Relaxed surfaces of Ba2AlBeNO3 (C2/m)

Miller indices refer to the conventional cell with roughly a = 11.1 Å, b = 5.6 Å, c = 7.6 Å, beta = 90.5°. A slab's termination, or an adsorbate's site, needn't be the most stable one. Unless it was free, the lattice is the bulk crystal's, which may come from another functional.

A (100) slab (4 Al, 8 Ba, 4 Be, 4 N and 12 O atoms), relaxed in r2SCAN+rVV10:
32
Lattice="5.5243 0 0 0 7.5372 0 0 0 25.1488" pbc="T T F"
Ba 2.762 3.773 8.109
Ba 0 6.724 8.085
N 2.762 6.431 8.554
O 0 4.062 8.708
O 1.334 1.608 8.782
O 4.19 1.608 8.782
Al 2.762 0.657 9.217
Be 0 2.454 9.228
Be 0 4.338 10.354
Al 2.762 6.033 10.405
O 0 2.786 10.919
O 1.337 5.122 10.94
O 4.187 5.122 10.94
N 2.762 0.236 11.062
Ba 0 0.237 11.511
Ba 2.762 2.856 11.763
Ba 0 4.273 13.386
Ba 2.762 6.892 13.638
N 0 6.892 14.087
O 1.425 2.007 14.209
O 4.1 2.007 14.209
O 2.762 4.343 14.23
Al 0 1.096 14.744
Be 2.762 2.791 14.794
Be 2.762 4.675 15.921
Al 0 6.472 15.932
O 2.762 3.066 16.441
O 1.428 5.52 16.367
O 4.096 5.52 16.367
N 0 0.698 16.595
Ba 0 3.356 17.04
Ba 2.762 0.405 17.064

A (201) slab (6 Al, 12 Ba, 6 Be, 6 N and 18 O atoms), relaxed in r2SCAN+rVV10:
48
Lattice="5.5243 0 0 -2.7621 9.6719 0 0 0 28.4994" pbc="T T F"
O 1.482 1.289 8.232
O 4.042 1.289 8.232
Be 2.762 2.161 8.336
Ba 0 8.517 8.571
Al 0 0.652 8.908
O 2.762 3.528 9.089
N 2.762 8.493 9.268
Ba 0 3.615 9.611
Ba 2.762 5.906 10.298
N 0 1.274 10.732
O 0 6.456 10.74
Ba 2.762 1.351 11.119
Al 2.762 9.102 11.051
Be 0 7.651 11.936
O -1.332 8.635 12
O 1.332 8.635 12
Be 0 5.483 12.138
O 1.333 4.502 12.173
O 4.191 4.502 12.173
Al 2.762 4.047 13.133
Ba 0 2.05 13.257
O 0 6.694 13.297
N 2.762 2.225 13.621
Ba 2.762 7.295 13.934
Ba 0 9.337 14.566
N 2.762 4.735 14.879
O 0 0.267 15.202
Ba 0 4.91 15.242
Al 2.762 2.913 15.367
O 1.333 2.458 16.326
O 4.191 2.458 16.326
Be 0 1.477 16.362
O -1.43 7.997 16.5
O 1.43 7.997 16.5
Be 2.762 8.981 16.563
Ba 2.762 5.609 17.381
Al 0 7.53 17.449
O 0 0.504 17.759
N 0 5.686 17.767
Ba 2.762 1.054 18.201
Ba 0 3.346 18.888
N 0 8.139 19.231
O 2.762 3.432 19.411
Al 0 6.308 19.592
Ba 2.762 8.115 19.929
Be 2.762 4.8 20.164
O -1.482 5.671 20.268
O 1.482 5.671 20.268

A (001) slab (4 Al, 8 Ba, 4 Be, 4 N and 12 O atoms), relaxed in r2SCAN+rVV10:
32
Lattice="5.5243 0 0 -2.7621 5.5301 0 0 0 29.5952" pbc="T T F"
Ba 0 2.041 8.001
O 2.762 1.074 8.165
Be 0 5.152 8.583
O -1.281 4.334 9.034
O 1.281 4.334 9.034
Al 2.762 4.864 9.865
N 0 1.156 10.408
Ba 2.762 1.693 10.65
Ba 0 3.689 11.536
N 2.762 4.157 11.63
Al 0 0.41 12.139
O 1.421 0.909 13.097
O 4.103 0.909 13.097
Be 2.762 0.309 13.875
O 0 4.173 14.135
Ba 2.762 3.382 14.216
Ba 0 1.591 15.379
O 2.762 0.801 15.46
Be 0 4.664 15.72
O -1.341 4.065 16.498
O 1.341 4.065 16.498
Al 2.762 4.564 17.456
N 0 0.817 17.965
Ba 2.762 1.285 18.059
Ba 0 3.28 18.945
N 2.762 3.818 19.188
Al 0 0.11 19.73
O 1.481 0.64 20.561
O 4.043 0.64 20.561
Be 0 5.352 21.012
O 0 3.9 21.43
Ba 2.762 2.933 21.594

A (100) slab (6 Al, 12 Ba, 6 Be, 6 N and 18 O atoms), relaxed in r2SCAN+rVV10 with the first 18 atoms held:
48
Lattice="5.5243 0 0 0 7.5372 0 0 0 30.6638" pbc="T T F"
Ba 2.762 2.882 11.734
Ba 0 4.247 13.415
Ba 2.762 6.962 13.647
N 0 6.88 14.082
O 1.432 2.01 14.229
O 4.092 2.01 14.229
O 2.762 4.382 14.222
Al 0 1.099 14.756
Be 2.762 2.823 14.796
Be 2.762 4.714 15.868
Al 0 6.439 15.907
O 2.762 3.156 16.442
O 1.432 5.527 16.434
O 4.092 5.527 16.434
N 0 0.657 16.582
Ba 2.762 0.575 17.017
Ba 0 3.29 17.249
Ba 2.762 4.656 18.93
Ba 2.762 3.787 8.1
Ba 0 6.732 8.081
N 2.762 6.443 8.55
O 0 4.071 8.704
O 1.335 1.621 8.777
O 4.189 1.621 8.777
Al 2.762 0.669 9.212
Be 0 2.464 9.224
Be 0 4.347 10.354
Al 2.762 6.045 10.403
O 0 2.792 10.919
O 1.338 5.131 10.929
O 4.186 5.131 10.929
N 2.762 0.25 11.058
Ba 0 0.228 11.507
Ba 0 7.31 19.157
N 2.762 7.287 19.606
O 1.338 2.406 19.735
O 4.186 2.406 19.735
O 0 4.745 19.745
Al 2.762 1.493 20.261
Be 0 3.19 20.31
Be 0 5.073 21.44
Al 2.762 6.868 21.452
O 1.335 5.916 21.887
O 4.189 5.916 21.887
O 0 3.466 21.959
N 2.762 1.094 22.114
Ba 0 0.805 22.583
Ba 2.762 3.751 22.564
